Relaxed structures from a DFT study of interstitial H in amorphous In-Ga-Zn oxide (In:Ga:Zn = 2:2:1)

They can include metastable forms and reference structures, such as a clean host or a free molecule. Learned potentials proposed many of the starting structures, and made any amorphous part.

A periodic cell (Ga28HIn28O98Zn14, charge -1), relaxed in HSE06:
169
Lattice="13.0712 0 0 0 13.0712 0 0 0 13.0712" pbc="T T T"
O 1.255 3.859 0.14
O 12.73 6.281 0.09
O 7.421 12.514 0.239
Ga 7.341 5.425 0.429
Ga 1.462 5.748 0.366
Ga 11.12 10.463 0.412
O 1.485 11.952 0.433
O 8.806 4.222 0.499
O 7.888 7.172 0.506
In 10.809 5.171 0.567
O 3.323 5.338 0.64
O 7.029 9.912 0.603
In 11.011 0.997 0.948
O 11.64 3.329 1.113
H 5.364 6.56 1.063
O 12.465 9.372 1.091
O 10.318 11.966 1.122
In 6.058 8.214 1.187
Ga 1.09 10.312 1.169
In 5.721 11.42 1.232
O 4.365 9.764 1.271
O 6.54 1.772 1.36
O 4.04 3.017 1.359
O 4.335 13.002 1.364
Ga 4.854 1.564 2.035
Zn 4.67 4.828 2.006
O 6.716 4.814 2.117
In 12.629 7.571 2.06
O 9.347 1.372 2.195
In 8.05 2.953 2.247
O 1.187 6.311 2.219
O 10.877 6.482 2.25
In 8.677 12.46 2.351
O 2.036 9.585 2.619
O 12.196 1.139 2.728
In 12.834 3.142 2.71
O 0.097 11.307 2.708
O 6.819 11.895 2.987
Ga 3.879 9.424 3.103
O 5.427 8.296 3.216
O 1.639 3.626 3.324
Ga 0.246 12.929 3.443
Ga 2.103 5.442 3.556
O 3.908 5.592 3.617
O 4.446 1.52 3.825
O 9.396 4.447 3.784
Ga 10.005 6.222 3.814
O 1.917 0.478 3.87
Ga 0.827 10.101 3.927
O 12.734 8.688 4.033
O 7.084 2.971 4.13
O 4.492 11.031 4.063
O 9.773 12.236 4.107
Zn 2.672 2.277 4.222
Zn 3.689 12.78 4.184
In 7.26 5.015 4.281
O 8.353 6.886 4.284
Zn 10.886 0.696 4.431
O 12.097 3.655 4.58
Ga 6.274 11.399 4.744
In 4.708 7.139 4.818
O 3.31 8.679 4.784
Zn 5.999 1.746 5.108
O 12.575 0.048 5.154
Ga 10.345 3.586 5.174
O 11.06 6.831 5.186
O 1.472 5.605 5.255
O 7.626 10.27 5.321
O 1.389 10.988 5.369
O 9.852 1.891 5.49
Ga 11.723 8.528 5.531
Zn 0.588 3.804 5.72
O 5.934 5.576 5.716
O 6.231 12.989 5.721
In 8.462 8.276 5.826
O 10.203 9.479 5.849
In 9.284 11.387 5.868
In 3.306 10.389 6.005
In 1.311 0.026 6.135
O 1.968 2.367 6.132
O 3.358 12.649 6.218
O 6.499 8.026 6.472
O 10.159 4.639 6.653
O 4.976 2.346 6.757
O 5.273 10.715 6.822
O 4.03 6.981 6.993
In 2.18 5.899 7.113
In 11.565 6.079 7.108
O 12.439 8.007 7.215
O 0.158 4.803 7.379
Ga 5.805 6.545 7.377
In 9.479 1.618 7.525
Ga 3.277 2.646 7.471
O 9.227 12.59 7.501
In 5.003 12.822 7.529
O 8.091 3.203 7.607
Ga 6.306 9.485 7.613
Zn 6.205 3.456 7.701
O 9.044 7.188 7.762
O 2.476 9.814 7.778
O 11.56 2.059 7.972
O 2.964 4.309 8.197
O 8.013 9.882 8.19
O 0.95 13.018 8.171
In 8.889 5.06 8.33
O 6.534 5.42 8.586
In 3.462 8.366 8.769
Ga 12.549 0.768 8.852
O 5.524 8.374 8.932
Ga 12.44 8.813 8.892
O 3.423 1.595 8.961
In 12.356 3.74 8.955
O 2.102 6.833 8.957
Zn 8.101 11.752 8.95
O 11.05 5.459 9.092
Ga 9.02 8.545 9.062
O 6.505 12.976 9.073
O 4.008 11.89 9.228
O 0.021 10.437 9.269
In 1.964 11.201 9.274
O 10.678 9.219 9.388
O 9.158 1.609 9.646
O 5.893 3.084 9.641
Zn 7.179 1.592 9.82
O 0.218 2.091 10.035
O 11.575 12.855 9.983
Zn 1.961 1.201 10.088
In 2.343 5.129 10.133
Zn 11.355 10.903 10.23
O 8.441 4.633 10.323
Ga 6.609 4.601 10.4
O 12.942 7.862 10.441
O 0.376 4.676 10.506
O 2.735 9.316 10.529
Ga 5.295 12.016 10.535
Zn 4.375 2.287 10.584
O 9.225 11.767 10.623
Ga 10.004 0.36 10.702
O 8.155 8.239 10.698
Zn 6.228 8.775 10.741
O 6.614 10.718 10.683
O 1.636 12.539 10.923
In 11.931 6.112 11.01
O 3.736 4.142 11.271
Ga 1.443 8.23 11.333
O 5.267 0.588 11.564
In 9.259 3.194 11.594
O 11.177 4.04 11.627
O 7.394 2.299 11.69
O 2.183 6.587 11.8
O 2.8 1.779 11.987
O 6.187 5.338 12.022
In 12.897 2.93 12.054
O 10.26 6.571 12.145
O 4.909 8.185 12.075
O 12.076 11.153 12.07
O 4.318 11.261 12.114
O 10.039 1.344 12.221
In 8.12 10.874 12.166
Ga 0.262 12.463 12.166
Ga 9.04 7.871 12.31
Zn 4.379 6.271 12.378
Ga 3.668 9.558 12.444
Ga 6.692 1.036 12.74
O 9.702 9.552 12.729
In 3.18 12.925 12.67
O 12.764 1.001 12.816
Ga 3.063 3.457 12.93
O 1.883 9.155 12.922

A periodic cell (Ga28HIn28O98Zn14, charge -1), relaxed in r2SCAN:
169
Lattice="13.0712 0 0 0 13.0712 0 0 0 13.0712" pbc="T T T"
O 12.808 6.323 0.047
O 1.292 3.951 0.201
O 7.327 12.651 0.228
Ga 1.58 5.823 0.343
Ga 7.351 5.407 0.388
O 7.761 7.21 0.382
Ga 11.083 10.461 0.407
O 1.425 11.95 0.408
O 8.818 4.249 0.462
In 10.852 5.152 0.504
O 3.481 5.529 0.59
O 7.144 10.089 0.751
In 10.94 1.065 0.93
In 6.099 8.369 1.047
O 11.634 3.301 1.081
O 12.432 9.354 1.062
Ga 1.048 10.302 1.122
O 10.206 11.974 1.056
O 4.348 9.867 1.227
O 6.499 1.951 1.276
In 5.703 11.528 1.276
O 3.925 3.071 1.415
O 4.254 13.043 1.416
Ga 4.83 1.619 1.98
Zn 4.617 4.89 2.004
In 12.674 7.544 2.015
O 6.653 4.912 2.068
In 8.073 3.08 2.221
O 1.285 6.346 2.195
O 10.974 6.362 2.241
O 9.3 1.431 2.283
In 8.645 12.487 2.393
O 1.99 9.547 2.589
O 12.138 1.129 2.704
In 12.8 3.141 2.703
O 0.033 11.29 2.667
O 5.234 8.001 2.872
Ga 3.838 9.323 3.009
O 6.768 12.008 3.069
O 1.569 3.625 3.404
Ga 0.209 12.921 3.389
Ga 2.099 5.443 3.577
H 5.948 3.286 3.708
O 3.907 5.42 3.744
O 1.895 0.479 3.772
O 4.448 1.524 3.795
O 9.194 4.485 3.789
Ga 10.023 6.214 3.765
Ga 0.76 10.088 3.884
O 12.716 8.637 4.012
O 4.478 10.991 3.967
Zn 3.633 12.727 3.992
O 6.802 3.026 4.085
O 8.48 7.149 4.053
O 9.75 12.206 4.138
Zn 2.664 2.27 4.206
In 7.069 5.48 4.238
Zn 10.853 0.696 4.415
O 11.97 3.692 4.536
O 3.453 8.62 4.747
Ga 6.214 11.389 4.807
In 4.849 7.066 4.877
O 12.555 0.048 5.11
Ga 10.222 3.587 5.13
Zn 5.929 1.593 5.151
O 1.349 5.679 5.21
O 11 6.784 5.22
O 1.369 10.973 5.31
O 9.742 1.875 5.428
O 7.558 10.217 5.419
Ga 11.73 8.477 5.531
Zn 0.491 3.843 5.67
In 8.539 8.178 5.849
O 6.343 12.964 5.814
O 10.232 9.472 5.855
In 3.289 10.379 5.923
In 9.261 11.35 5.919
In 1.311 0.045 6.074
O 1.887 2.342 6.09
O 3.375 12.659 6.111
O 6.523 7.876 6.464
O 4.884 2.277 6.71
O 10.045 4.539 6.68
O 5.259 10.744 6.676
O 4.081 6.852 6.953
In 2.094 5.942 7.06
In 11.384 6.095 7.194
O 12.443 7.979 7.22
O 0.059 4.841 7.319
Ga 6.412 9.528 7.335
Ga 3.186 2.614 7.443
In 9.602 1.556 7.51
Zn 6.118 3.485 7.523
O 6.777 5.303 7.471
In 4.968 12.869 7.532
O 9.288 12.546 7.575
O 9.213 7.188 7.736
O 2.477 9.83 7.732
O 7.969 2.837 7.78
O 11.684 1.997 7.856
Ga 5.673 6.673 7.975
O 2.832 4.277 8.112
O 0.975 12.96 8.116
O 8.045 9.914 8.152
In 8.717 4.934 8.254
In 3.457 8.379 8.744
Ga 12.61 0.736 8.846
O 5.554 8.554 8.791
O 3.404 1.553 8.934
In 12.409 3.72 8.92
O 2.049 6.88 8.898
Ga 12.464 8.829 8.872
Ga 9.061 8.57 9.011
Zn 8.069 11.769 9.009
O 11.004 5.354 9.144
O 6.513 13.069 9.102
In 1.974 11.253 9.215
O 4.051 11.872 9.203
O 0.044 10.446 9.295
O 10.703 9.249 9.391
Zn 7.293 1.825 9.505
O 5.813 3.245 9.477
O 9.397 1.763 9.682
O 5.145 6.092 9.734
O 0.25 2.089 10.005
In 2.484 5.151 10.044
O 11.664 12.881 10.072
Zn 2.009 1.268 10.188
Zn 11.343 10.92 10.236
O 8.171 4.79 10.259
Ga 6.286 4.765 10.428
O 12.952 7.875 10.431
Zn 4.478 2.276 10.469
O 0.461 4.671 10.492
O 2.816 9.31 10.54
Ga 5.322 12.099 10.529
O 8.137 8.223 10.607
Zn 6.245 8.845 10.635
O 9.264 11.842 10.636
O 6.662 10.791 10.705
Ga 10.07 0.432 10.758
O 1.63 12.543 10.895
In 11.972 6.096 10.979
O 3.695 3.973 11.256
Ga 1.464 8.236 11.295
In 9.209 3.279 11.429
O 7.333 2.358 11.482
O 5.139 0.692 11.578
O 11.184 4.043 11.624
O 2.273 6.603 11.715
In 12.989 2.96 12.039
O 2.526 1.749 12.12
Zn 4.379 6.323 12.098
O 10.26 6.585 12.126
O 12.057 11.139 12.077
O 4.339 11.312 12.085
Ga 0.214 12.488 12.109
O 6.051 5.205 12.217
Ga 9.024 7.882 12.214
O 5.038 8.255 12.164
In 8.161 11.011 12.225
O 9.855 1.393 12.287
Ga 3.676 9.608 12.414
Ga 6.681 1.175 12.644
O 9.677 9.551 12.677
In 3.132 12.923 12.675
O 12.667 1.016 12.751
Ga 3.042 3.409 12.914
O 1.893 9.14 12.902

A periodic cell (Ga28HIn28O98Zn14, charge -1), relaxed in HSE06:
169
Lattice="13.0712 0 0 0 13.0712 0 0 0 13.0712" pbc="T T T"
O 1.286 3.939 0.143
O 12.787 6.316 0.05
O 7.348 12.634 0.241
Ga 1.552 5.807 0.336
Ga 7.347 5.41 0.388
O 7.745 7.213 0.38
Ga 11.082 10.477 0.418
O 1.45 11.949 0.409
O 8.812 4.256 0.475
In 10.836 5.16 0.516
O 3.449 5.515 0.588
O 7.122 10.075 0.726
In 10.953 1.064 0.94
In 6.077 8.372 1.02
O 11.642 3.32 1.095
O 12.433 9.365 1.071
Ga 1.061 10.301 1.124
O 10.251 11.992 1.108
O 4.351 9.899 1.215
O 6.497 1.941 1.273
In 5.731 11.526 1.307
O 3.93 3.07 1.39
O 4.293 13.043 1.379
Ga 4.823 1.622 1.966
Zn 4.599 4.887 1.999
In 12.658 7.547 2.002
O 6.647 4.908 2.061
In 8.054 3.076 2.212
O 1.25 6.334 2.191
O 10.965 6.372 2.247
O 9.292 1.445 2.259
In 8.677 12.502 2.408
O 2.001 9.542 2.586
O 12.138 1.128 2.719
In 12.766 3.136 2.732
O 0.062 11.292 2.669
O 5.21 7.994 2.827
Ga 3.85 9.337 2.996
O 6.817 11.977 3.069
O 1.545 3.617 3.381
Ga 0.215 12.919 3.395
Ga 2.067 5.43 3.568
H 5.956 3.308 3.7
O 3.872 5.423 3.723
O 1.896 0.468 3.784
O 4.432 1.53 3.776
O 9.19 4.501 3.809
Ga 10.033 6.218 3.782
Ga 0.774 10.08 3.88
O 12.716 8.644 4.012
O 4.501 11 3.955
Zn 3.64 12.732 4.027
O 6.801 3.034 4.074
O 8.5 7.156 4.088
Zn 2.636 2.265 4.203
In 7.073 5.514 4.216
O 9.758 12.222 4.156
Zn 10.872 0.695 4.46
O 11.958 3.684 4.555
O 3.487 8.633 4.738
In 4.829 7.043 4.837
Ga 6.23 11.386 4.804
O 12.575 0.031 5.118
Ga 10.208 3.598 5.149
Zn 5.892 1.617 5.151
O 1.366 5.653 5.224
O 11.029 6.771 5.226
O 1.394 10.959 5.303
O 7.573 10.226 5.43
O 9.76 1.885 5.453
Ga 11.735 8.468 5.53
Zn 0.478 3.841 5.695
O 10.236 9.464 5.845
O 6.308 12.972 5.788
In 8.544 8.185 5.873
In 3.301 10.366 5.924
In 9.28 11.336 5.91
In 1.317 0.024 6.084
O 1.882 2.336 6.096
O 3.373 12.648 6.122
O 6.55 7.884 6.497
O 4.87 2.305 6.711
O 10.044 4.556 6.692
O 5.269 10.738 6.662
O 4.103 6.829 6.92
In 2.137 5.923 7.052
In 11.387 6.1 7.207
O 12.426 7.983 7.226
O 0.049 4.843 7.333
O 6.796 5.289 7.422
Ga 6.412 9.532 7.353
In 9.592 1.546 7.522
Ga 3.176 2.611 7.45
O 9.293 12.543 7.547
In 4.984 12.832 7.516
Zn 6.121 3.479 7.551
O 9.219 7.203 7.748
O 2.504 9.84 7.736
O 7.975 2.827 7.789
O 11.666 2.004 7.875
Ga 5.705 6.676 7.929
O 2.81 4.271 8.126
O 0.955 12.959 8.115
In 8.706 4.923 8.241
O 8.043 9.913 8.166
In 3.454 8.378 8.747
O 5.524 8.584 8.781
Ga 12.6 0.743 8.851
In 12.384 3.725 8.916
O 2.078 6.866 8.877
Ga 12.461 8.823 8.878
O 3.375 1.584 8.954
Ga 9.068 8.579 9.024
Zn 8.085 11.777 8.995
O 11.004 5.361 9.148
O 6.512 13.051 9.073
In 1.978 11.26 9.214
O 4.04 11.894 9.185
O 0.07 10.424 9.302
O 10.71 9.261 9.398
Zn 7.286 1.813 9.522
O 5.822 3.241 9.509
O 9.388 1.746 9.685
O 5.264 6.134 9.697
O 0.217 2.098 10.021
In 2.403 5.141 10.045
O 11.635 12.873 10.04
Zn 1.978 1.272 10.194
O 8.193 4.764 10.244
Zn 11.384 10.922 10.239
Ga 6.315 4.779 10.418
O 12.953 7.854 10.422
Zn 4.455 2.288 10.487
O 0.409 4.672 10.489
O 2.805 9.289 10.534
Ga 5.316 12.089 10.512
O 8.149 8.239 10.623
Zn 6.235 8.815 10.623
O 6.635 10.772 10.711
O 9.231 11.853 10.65
Ga 10.062 0.422 10.759
O 1.613 12.547 10.894
In 11.942 6.102 10.984
O 3.68 4.04 11.243
Ga 1.457 8.233 11.296
In 9.21 3.264 11.431
O 7.369 2.323 11.503
O 5.183 0.667 11.558
O 11.155 4.062 11.647
O 2.243 6.594 11.713
In 12.931 2.971 12.047
O 4.298 11.305 12.035
O 2.644 1.749 12.075
Zn 4.357 6.283 12.091
O 12.055 11.168 12.093
Ga 0.231 12.495 12.137
O 6.061 5.203 12.207
O 10.258 6.607 12.151
Ga 9.021 7.9 12.237
O 5.011 8.236 12.167
In 8.127 10.997 12.207
O 9.927 1.407 12.276
Ga 3.67 9.608 12.405
Ga 6.685 1.147 12.65
O 9.664 9.574 12.704
In 3.153 12.915 12.666
O 12.7 1.029 12.779
Ga 3.046 3.428 12.896
O 1.888 9.149 12.892

A periodic cell (Ga28In28O98Zn14), relaxed in r2SCAN:
168
Lattice="13.0712 0 0 0 13.0712 0 0 0 13.0712" pbc="T T T"
O 12.794 6.296 0.127
O 1.33 3.946 0.244
O 7.332 12.614 0.198
Ga 1.583 5.819 0.442
Ga 11.081 10.432 0.431
O 1.411 11.928 0.4
O 8.788 4.205 0.539
Ga 7.32 5.375 0.48
O 7.738 7.182 0.479
In 10.814 5.146 0.576
O 7.109 10.05 0.728
O 3.484 5.643 0.801
In 10.959 1.007 0.964
O 11.694 3.322 1.093
In 6.06 8.349 1.087
O 12.42 9.322 1.087
Ga 1.017 10.28 1.095
O 10.232 11.945 1.09
O 4.34 9.834 1.215
O 6.506 1.913 1.269
In 5.701 11.519 1.255
O 3.962 3.086 1.431
O 4.274 13.055 1.39
Ga 4.856 1.623 2.015
Zn 4.651 4.843 2.119
In 12.626 7.526 2.077
O 6.636 4.936 2.185
O 9.332 1.349 2.309
In 8.049 2.962 2.291
O 1.242 6.319 2.295
O 10.842 6.439 2.274
In 8.658 12.414 2.409
O 1.944 9.568 2.569
O 12.168 1.157 2.713
In 12.899 3.139 2.702
O 13.063 11.306 2.669
O 5.244 8.114 2.991
Ga 3.78 9.421 3.001
O 6.776 11.941 3.047
O 1.674 3.651 3.429
Ga 0.21 12.927 3.404
Ga 2.159 5.472 3.649
O 1.887 0.503 3.785
O 4.455 1.483 3.808
O 9.333 4.368 3.8
Ga 9.929 6.154 3.808
O 4.005 5.511 3.879
Ga 0.727 10.104 3.881
O 4.45 11.015 3.932
O 12.682 8.649 4.04
Zn 3.616 12.736 4.008
O 6.96 2.959 4.123
Zn 2.716 2.259 4.237
O 9.739 12.139 4.172
O 8.244 6.794 4.301
Zn 10.83 0.63 4.413
In 7.197 4.952 4.473
O 12.096 3.681 4.561
O 3.268 8.726 4.724
Ga 6.191 11.357 4.789
In 4.699 7.274 4.867
O 12.55 0.085 5.122
Zn 6.002 1.621 5.07
Ga 10.357 3.51 5.148
O 10.898 6.83 5.229
O 1.376 5.674 5.275
O 1.306 11.003 5.315
O 7.529 10.148 5.391
O 9.812 1.835 5.49
Ga 11.682 8.502 5.546
Zn 0.604 3.769 5.692
O 6.351 12.952 5.755
In 8.489 8.135 5.888
O 10.159 9.433 5.906
In 3.219 10.437 5.96
In 9.183 11.322 5.952
In 1.289 0.057 6.097
O 1.967 2.337 6.133
O 3.346 12.654 6.122
O 6.405 7.864 6.367
O 6.449 5.096 6.453
O 10.173 4.551 6.648
O 5.241 10.732 6.599
O 4.939 2.122 6.773
O 4.063 6.869 6.888
In 2.177 5.867 7.116
In 11.627 5.992 7.061
O 12.431 7.952 7.209
O 0.195 4.725 7.391
Ga 6.345 9.528 7.363
Ga 3.26 2.589 7.495
Zn 6.22 3.399 7.463
In 4.994 12.904 7.486
In 9.589 1.529 7.55
Ga 5.791 6.476 7.566
O 9.234 12.527 7.597
O 2.429 9.791 7.743
O 8.099 3.032 7.805
O 8.899 7.103 7.814
O 11.657 1.989 7.943
O 8.024 9.863 8.117
O 0.968 12.96 8.141
O 2.97 4.262 8.192
In 8.981 4.957 8.345
In 3.495 8.374 8.729
O 5.503 8.712 8.816
Ga 12.613 0.72 8.903
Ga 12.429 8.78 8.887
O 3.421 1.581 9.017
In 12.398 3.688 8.994
O 2.159 6.819 8.956
Zn 8.033 11.726 9.037
O 6.514 0.011 9.082
O 11.074 5.416 9.081
Ga 8.978 8.521 9.063
In 1.951 11.224 9.222
O 4.038 11.882 9.153
O 5.832 6.082 9.311
O 13.068 10.409 9.289
O 5.888 3.268 9.44
O 10.658 9.149 9.399
Zn 7.288 1.798 9.566
O 9.324 1.669 9.703
O 0.252 2.075 10.066
In 2.41 5.085 10.125
O 11.675 12.849 10.123
Zn 2.012 1.247 10.216
O 8.343 4.741 10.304
Zn 11.312 10.862 10.252
Ga 6.48 4.759 10.408
O 12.977 7.812 10.422
Zn 4.535 2.326 10.476
O 2.809 9.276 10.54
Ga 5.295 12.096 10.494
O 0.42 4.657 10.56
Zn 6.216 8.833 10.625
O 9.292 11.76 10.635
O 8.111 8.26 10.7
O 6.661 10.81 10.667
Ga 10.058 0.367 10.778
O 1.622 12.519 10.898
In 11.938 6.097 11.037
O 3.741 4.024 11.332
Ga 1.483 8.184 11.301
O 7.307 2.379 11.523
In 9.219 3.214 11.528
O 5.137 0.689 11.554
O 11.17 4.032 11.632
O 2.284 6.548 11.784
O 2.528 1.729 12.14
In 12.965 2.955 12.118
O 12.056 11.091 12.088
O 4.335 11.288 12.068
Ga 0.191 12.463 12.1
O 6.105 5.268 12.165
O 10.231 6.564 12.182
O 5.017 8.205 12.169
In 8.14 10.953 12.207
O 9.866 1.337 12.31
Zn 4.366 6.269 12.288
Ga 8.989 7.862 12.298
Ga 3.664 9.581 12.394
Ga 6.663 1.137 12.643
O 9.662 9.525 12.737
In 3.125 12.89 12.681
O 12.671 0.992 12.778
Ga 3.046 3.336 12.944
O 1.884 9.111 12.899
